Relaxed structures from a DFT study of CH3CH(CH)NCHCNC(CH2)CH2 adsorbed on Ni(111)

They can include metastable forms and reference structures, such as a clean host or a free molecule. Learned potentials proposed many of the starting structures, and made any amorphous part.

A slab (C8H10N2Ni100, net moment 60.7 μB), relaxed in rev-vdW-DF2 with the first 50 atoms held:
120
Lattice="12.3637 0 0 -6.1818 10.7072 0 0 0 22.5" pbc="T T F"
Ni 0 0 6
Ni 2.473 0 6
Ni 4.946 0 6
Ni 7.418 0 6
Ni 9.891 0 6
Ni -1.236 2.141 6
Ni 1.236 2.141 6
Ni 3.709 2.141 6
Ni 6.182 2.141 6
Ni 8.655 2.141 6
Ni -2.473 4.283 6
Ni 0 4.283 6
Ni 2.473 4.283 6
Ni 4.946 4.283 6
Ni 7.418 4.283 6
Ni -3.709 6.424 6
Ni -1.236 6.424 6
Ni 1.236 6.424 6
Ni 3.709 6.424 6
Ni 6.182 6.424 6
Ni -4.946 8.566 6
Ni -2.473 8.566 6
Ni 0 8.566 6
Ni 2.473 8.566 6
Ni 4.946 8.566 6
Ni 0 1.428 8.019
Ni 2.473 1.428 8.019
Ni 4.946 1.428 8.019
Ni 7.418 1.428 8.019
Ni 9.891 1.428 8.019
Ni -1.236 3.569 8.019
Ni 1.236 3.569 8.019
Ni 3.709 3.569 8.019
Ni 6.182 3.569 8.019
Ni 8.655 3.569 8.019
Ni -2.473 5.71 8.019
Ni 0 5.71 8.019
Ni 2.473 5.71 8.019
Ni 4.946 5.71 8.019
Ni 7.418 5.71 8.019
Ni -3.709 7.852 8.019
Ni -1.236 7.852 8.019
Ni 1.236 7.852 8.019
Ni 3.709 7.852 8.019
Ni 6.182 7.852 8.019
Ni -4.946 9.993 8.019
Ni -2.473 9.993 8.019
Ni 0 9.993 8.019
Ni 2.473 9.993 8.019
Ni 4.946 9.993 8.019
Ni 1.237 0.716 10.022
Ni 3.716 0.711 10.028
Ni 6.189 0.707 10.03
Ni 8.656 0.711 10.04
Ni 11.117 0.705 10.041
Ni 0.005 2.859 10.027
Ni 2.478 2.858 10.025
Ni 4.953 2.852 10.024
Ni 9.889 2.853 10.028
Ni -1.228 4.994 10.028
Ni 3.708 4.996 10.021
Ni 6.187 4.992 10.026
Ni 8.664 4.99 10.034
Ni -2.467 7.136 10.02
Ni 4.945 7.136 10.024
Ni 7.423 7.135 10.029
Ni -3.704 9.28 10.026
Ni -1.222 9.272 10.039
Ni 1.238 9.27 10.047
Ni 3.708 9.285 10.049
Ni 6.185 9.28 10.022
Ni 7.436 2.846 10.052
Ni 1.23 5.006 10.068
Ni 0.019 7.142 10.055
Ni 2.466 7.145 10.062
Ni 2.476 0 12.027
Ni 4.924 0.017 12.021
Ni 1.281 2.124 12.02
Ni 3.713 2.145 12.027
Ni -1.166 2.153 12.03
Ni 6.154 2.158 12.022
Ni 2.49 4.275 12.022
Ni 4.95 4.28 12.026
Ni 7.407 4.307 12.019
Ni -1.265 6.437 11.99
Ni 3.747 6.394 12.011
Ni 6.194 6.42 12.029
Ni 8.649 6.423 12.027
Ni 5.008 8.545 12.012
Ni -4.932 8.563 12.028
Ni -2.502 8.57 12.019
Ni -6.145 10.697 12.012
Ni 7.372 0.034 12.05
Ni 8.607 2.191 12.091
Ni -2.461 4.314 12.09
Ni 0.022 4.274 12.099
Ni 2.545 8.528 12.092
Ni -0.069 8.574 12.129
Ni 3.751 10.687 12.121
Ni 1.235 6.404 12.165
C -1.366 3.498 13.425
C 2.229 10.189 13.531
N 9.41 1.67 13.729
H -0.597 4.113 13.973
C 1.026 8.162 14.043
N 2.204 8.89 13.999
C 9.359 0.388 14.136
C 1.17 6.712 14.121
C -0.268 8.793 14.11
H -0.295 9.838 14.434
C 10.286 2.623 14.453
H 2.135 6.377 14.519
H -1.084 8.182 14.508
H 0.312 6.19 14.559
H 8.66 3.993 14.889
H 9.971 0.062 14.99
H 11.045 2.049 15.022
C 9.437 3.44 15.437
H -2.287 4.159 15.97
H 8.96 2.777 16.173

A slab (C8H10N2Ni100, net moment 61.3 μB), relaxed in rev-vdW-DF2 with the first 50 atoms held:
120
Lattice="12.3637 0 0 -6.1818 10.7072 0 0 0 22.5" pbc="T T F"
Ni 0 0 6
Ni 2.473 0 6
Ni 4.946 0 6
Ni 7.418 0 6
Ni 9.891 0 6
Ni -1.236 2.141 6
Ni 1.236 2.141 6
Ni 3.709 2.141 6
Ni 6.182 2.141 6
Ni 8.655 2.141 6
Ni -2.473 4.283 6
Ni 0 4.283 6
Ni 2.473 4.283 6
Ni 4.946 4.283 6
Ni 7.418 4.283 6
Ni -3.709 6.424 6
Ni -1.236 6.424 6
Ni 1.236 6.424 6
Ni 3.709 6.424 6
Ni 6.182 6.424 6
Ni -4.946 8.566 6
Ni -2.473 8.566 6
Ni 0 8.566 6
Ni 2.473 8.566 6
Ni 4.946 8.566 6
Ni 0 1.428 8.019
Ni 2.473 1.428 8.019
Ni 4.946 1.428 8.019
Ni 7.418 1.428 8.019
Ni 9.891 1.428 8.019
Ni -1.236 3.569 8.019
Ni 1.236 3.569 8.019
Ni 3.709 3.569 8.019
Ni 6.182 3.569 8.019
Ni 8.655 3.569 8.019
Ni -2.473 5.71 8.019
Ni 0 5.71 8.019
Ni 2.473 5.71 8.019
Ni 4.946 5.71 8.019
Ni 7.418 5.71 8.019
Ni -3.709 7.852 8.019
Ni -1.236 7.852 8.019
Ni 1.236 7.852 8.019
Ni 3.709 7.852 8.019
Ni 6.182 7.852 8.019
Ni -4.946 9.993 8.019
Ni -2.473 9.993 8.019
Ni 0 9.993 8.019
Ni 2.473 9.993 8.019
Ni 4.946 9.993 8.019
Ni 3.706 0.711 10.02
Ni 6.18 0.711 10.028
Ni 8.657 0.712 10.025
Ni 0 2.845 10.046
Ni 2.46 2.846 10.039
Ni 4.942 2.855 10.027
Ni 7.417 2.855 10.022
Ni -1.239 4.994 10.045
Ni 1.23 4.99 10.03
Ni 3.703 4.994 10.028
Ni 6.183 4.999 10.022
Ni 8.666 4.987 10.037
Ni -2.47 7.133 10.029
Ni 2.464 7.135 10.026
Ni 4.94 7.141 10.025
Ni 7.412 7.143 10.021
Ni -3.715 9.275 10.028
Ni -1.243 9.273 10.032
Ni 1.232 9.274 10.027
Ni 3.71 9.279 10.022
Ni 1.219 0.716 10.053
Ni 11.134 0.72 10.061
Ni 9.893 2.861 10.05
Ni -0.021 7.126 10.06
Ni 6.188 9.289 10.069
Ni 2.502 0.009 11.988
Ni 3.737 2.145 12.019
Ni 6.166 2.136 12.03
Ni 8.59 2.12 12.015
Ni 0.047 4.315 12.048
Ni 2.493 4.298 12.02
Ni 4.939 4.282 12.028
Ni 7.378 4.27 12.011
Ni 1.259 6.438 12.026
Ni 3.701 6.426 12.028
Ni 6.132 6.405 12.021
Ni 8.573 6.433 12.012
Ni 0.008 8.587 12.023
Ni 2.465 8.562 12.028
Ni 4.923 8.556 12.023
Ni -1.232 10.703 12.026
Ni 1.222 10.701 12.03
Ni 3.67 10.676 12.013
Ni 1.307 2.144 12.127
Ni 11.054 2.103 12.09
Ni 9.845 4.263 12.125
Ni -1.2 6.466 12.117
Ni -2.476 8.589 12.088
Ni 7.392 8.552 12.097
Ni 6.183 10.682 12.162
C -3.569 7.764 13.407
C -0.98 3.751 13.526
N -2.003 5.926 13.765
H -4.31 8.431 13.938
C 0.225 1.723 14.04
N -0.951 2.451 13.993
C 0.077 0.274 14.12
C 1.52 2.354 14.108
C -1.928 4.643 14.154
H 1.546 3.398 14.433
H 2.335 1.742 14.506
C -2.896 6.89 14.468
H 5.294 10.649 14.521
H -5.247 10.457 14.557
H 7.805 5.549 14.906
H 9.848 4.276 15.003
H -2.21 7.54 15.051
C 8.456 6.266 15.43
H 7.818 7.062 15.842
H 8.948 5.766 16.276

A slab (C8H10N2Ni100, net moment 61.2 μB), relaxed in rev-vdW-DF2 with the first 50 atoms held:
120
Lattice="12.3637 0 0 -6.1818 10.7072 0 0 0 22.5" pbc="T T F"
Ni 0 0 6
Ni 2.473 0 6
Ni 4.946 0 6
Ni 7.418 0 6
Ni 9.891 0 6
Ni -1.236 2.141 6
Ni 1.236 2.141 6
Ni 3.709 2.141 6
Ni 6.182 2.141 6
Ni 8.655 2.141 6
Ni -2.473 4.283 6
Ni 0 4.283 6
Ni 2.473 4.283 6
Ni 4.946 4.283 6
Ni 7.418 4.283 6
Ni -3.709 6.424 6
Ni -1.236 6.424 6
Ni 1.236 6.424 6
Ni 3.709 6.424 6
Ni 6.182 6.424 6
Ni -4.946 8.566 6
Ni -2.473 8.566 6
Ni 0 8.566 6
Ni 2.473 8.566 6
Ni 4.946 8.566 6
Ni 0 1.428 8.019
Ni 2.473 1.428 8.019
Ni 4.946 1.428 8.019
Ni 7.418 1.428 8.019
Ni 9.891 1.428 8.019
Ni -1.236 3.569 8.019
Ni 1.236 3.569 8.019
Ni 3.709 3.569 8.019
Ni 6.182 3.569 8.019
Ni 8.655 3.569 8.019
Ni -2.473 5.71 8.019
Ni 0 5.71 8.019
Ni 2.473 5.71 8.019
Ni 4.946 5.71 8.019
Ni 7.418 5.71 8.019
Ni -3.709 7.852 8.019
Ni -1.236 7.852 8.019
Ni 1.236 7.852 8.019
Ni 3.709 7.852 8.019
Ni 6.182 7.852 8.019
Ni -4.946 9.993 8.019
Ni -2.473 9.993 8.019
Ni 0 9.993 8.019
Ni 2.473 9.993 8.019
Ni 4.946 9.993 8.019
Ni 1.237 0.714 10.025
Ni 3.709 0.713 10.024
Ni 6.178 0.712 10.028
Ni 8.656 0.709 10.026
Ni 11.128 0.716 10.03
Ni 7.416 2.849 10.016
Ni 0.002 2.872 10.047
Ni 2.472 2.868 10.041
Ni 9.892 2.866 10.044
Ni 3.708 5.001 10.031
Ni 6.179 4.998 10.048
Ni 8.655 5.002 10.01
Ni -2.475 7.135 10.022
Ni 0.009 7.13 10.03
Ni 2.468 7.131 10.036
Ni 4.955 7.133 10.039
Ni -3.711 9.273 10.023
Ni -1.237 9.272 10.028
Ni 1.236 9.275 10.025
Ni 3.71 9.271 10.031
Ni 6.182 9.277 10.028
Ni 4.948 2.872 10.051
Ni -1.232 4.988 10.058
Ni 1.236 5.002 10.071
Ni 7.412 7.129 10.053
Ni 7.412 0 12.028
Ni 9.889 0.001 12.03
Ni 12.359 0 12.03
Ni 1.224 2.102 12.01
Ni 3.717 2.086 12.018
Ni 6.189 2.121 12.021
Ni 8.648 2.099 12.019
Ni 11.121 2.127 12.024
Ni 7.456 4.235 12.03
Ni -1.247 6.459 11.986
Ni 3.712 6.484 12.046
Ni -4.935 8.595 12.022
Ni -2.483 8.573 12.026
Ni -0.017 8.593 12.018
Ni 2.47 8.595 12.021
Ni 4.948 8.598 12.027
Ni -3.709 10.699 12.027
Ni -1.237 10.701 12.029
Ni 2.473 4.207 12.092
Ni 4.925 4.253 12.122
Ni 9.878 4.27 12.097
Ni -3.683 6.437 12.093
Ni 1.209 6.482 12.129
Ni 6.199 6.484 12.107
Ni -0.026 4.269 12.161
C 8.491 5.088 13.434
C 3.777 5.33 13.537
N 6.149 5.656 13.815
N 2.638 4.699 13.99
H 9.412 4.712 13.968
C 1.415 5.355 14.039
C 0.234 4.5 14.113
C 1.311 6.79 14.111
C 5.037 5 14.168
H 2.201 7.341 14.428
H 0.429 3.5 14.519
C 7.42 5.337 14.495
H 0.373 7.188 14.51
H -0.65 4.981 14.55
H 7.894 7.421 14.873
H 5.061 4.291 15.009
H 7.287 4.41 15.09
C 7.793 6.486 15.443
H -3.612 6.269 15.937
H 7.018 6.613 16.213

A slab (C8H10N2Ni100, net moment 60.4 μB), relaxed in rev-vdW-DF2 with the first 50 atoms held:
120
Lattice="12.3637 0 0 -6.1818 10.7072 0 0 0 22.5" pbc="T T F"
Ni 0 0 6
Ni 2.473 0 6
Ni 4.946 0 6
Ni 7.418 0 6
Ni 9.891 0 6
Ni -1.236 2.141 6
Ni 1.236 2.141 6
Ni 3.709 2.141 6
Ni 6.182 2.141 6
Ni 8.655 2.141 6
Ni -2.473 4.283 6
Ni 0 4.283 6
Ni 2.473 4.283 6
Ni 4.946 4.283 6
Ni 7.418 4.283 6
Ni -3.709 6.424 6
Ni -1.236 6.424 6
Ni 1.236 6.424 6
Ni 3.709 6.424 6
Ni 6.182 6.424 6
Ni -4.946 8.566 6
Ni -2.473 8.566 6
Ni 0 8.566 6
Ni 2.473 8.566 6
Ni 4.946 8.566 6
Ni 0 1.428 8.019
Ni 2.473 1.428 8.019
Ni 4.946 1.428 8.019
Ni 7.418 1.428 8.019
Ni 9.891 1.428 8.019
Ni -1.236 3.569 8.019
Ni 1.236 3.569 8.019
Ni 3.709 3.569 8.019
Ni 6.182 3.569 8.019
Ni 8.655 3.569 8.019
Ni -2.473 5.71 8.019
Ni 0 5.71 8.019
Ni 2.473 5.71 8.019
Ni 4.946 5.71 8.019
Ni 7.418 5.71 8.019
Ni -3.709 7.852 8.019
Ni -1.236 7.852 8.019
Ni 1.236 7.852 8.019
Ni 3.709 7.852 8.019
Ni 6.182 7.852 8.019
Ni -4.946 9.993 8.019
Ni -2.473 9.993 8.019
Ni 0 9.993 8.019
Ni 2.473 9.993 8.019
Ni 4.946 9.993 8.019
Ni 1.236 0.706 10.029
Ni 3.716 0.713 10.031
Ni 8.654 0.705 10.023
Ni 11.123 0.704 10.024
Ni 7.421 2.845 10.027
Ni -0.001 2.854 10.027
Ni 2.476 2.853 10.025
Ni 4.95 2.855 10.047
Ni 9.89 2.864 10.032
Ni 1.223 5.002 10.021
Ni 3.695 5.002 10.019
Ni 6.167 4.999 10.004
Ni 8.661 4.999 10.032
Ni -2.473 7.143 10.027
Ni -0.01 7.145 10.027
Ni 4.936 7.139 10.047
Ni 7.409 7.132 10.033
Ni -3.712 9.275 10.03
Ni -1.228 9.295 10.035
Ni 6.169 9.265 10.042
Ni 6.188 0.749 10.079
Ni -1.255 4.992 10.053
Ni 2.471 7.145 10.056
Ni 1.248 9.28 10.053
Ni 3.706 9.256 10.063
Ni 4.96 0.029 12.045
Ni 7.423 0.014 12.031
Ni -1.195 2.116 12.015
Ni 1.232 2.122 12.028
Ni 3.682 2.114 12.023
Ni 2.391 4.246 12.008
Ni -0.031 4.272 12.028
Ni 4.834 4.262 12.038
Ni 7.459 4.328 11.954
Ni -1.257 6.411 12.036
Ni 1.173 6.411 12.011
Ni -3.674 6.45 12.02
Ni -4.917 8.568 12.022
Ni -2.456 8.582 12.031
Ni -0.012 8.576 12.028
Ni -6.161 10.706 12.021
Ni -3.699 10.701 12.031
Ni 3.714 10.703 12.004
Ni 8.73 2.094 12.071
Ni 3.628 6.384 12.064
Ni 6.242 6.409 12.06
Ni 4.993 8.585 12.143
Ni 6.218 2.221 12.227
Ni 9.863 4.248 12.208
Ni 2.447 8.564 12.185
N 6.731 3.622 13.539
C 5.29 5.628 13.51
C 9.117 3.114 13.608
C 5.562 4.288 13.964
N 4.158 6.289 13.962
C 4.099 7.671 14.046
C 2.762 8.259 14.125
C 5.275 8.505 14.122
H 9.969 2.847 14.262
H 6.205 8.021 14.432
C 7.881 3.373 14.463
H 1.993 7.569 14.493
H 2.719 9.25 14.592
H 5.129 9.501 14.555
H 5.001 3.869 14.812
H 8.249 5.478 14.847
H 7.672 2.462 15.063
C 8.086 4.552 15.421
H 8.972 4.367 16.045
H 7.218 4.685 16.083
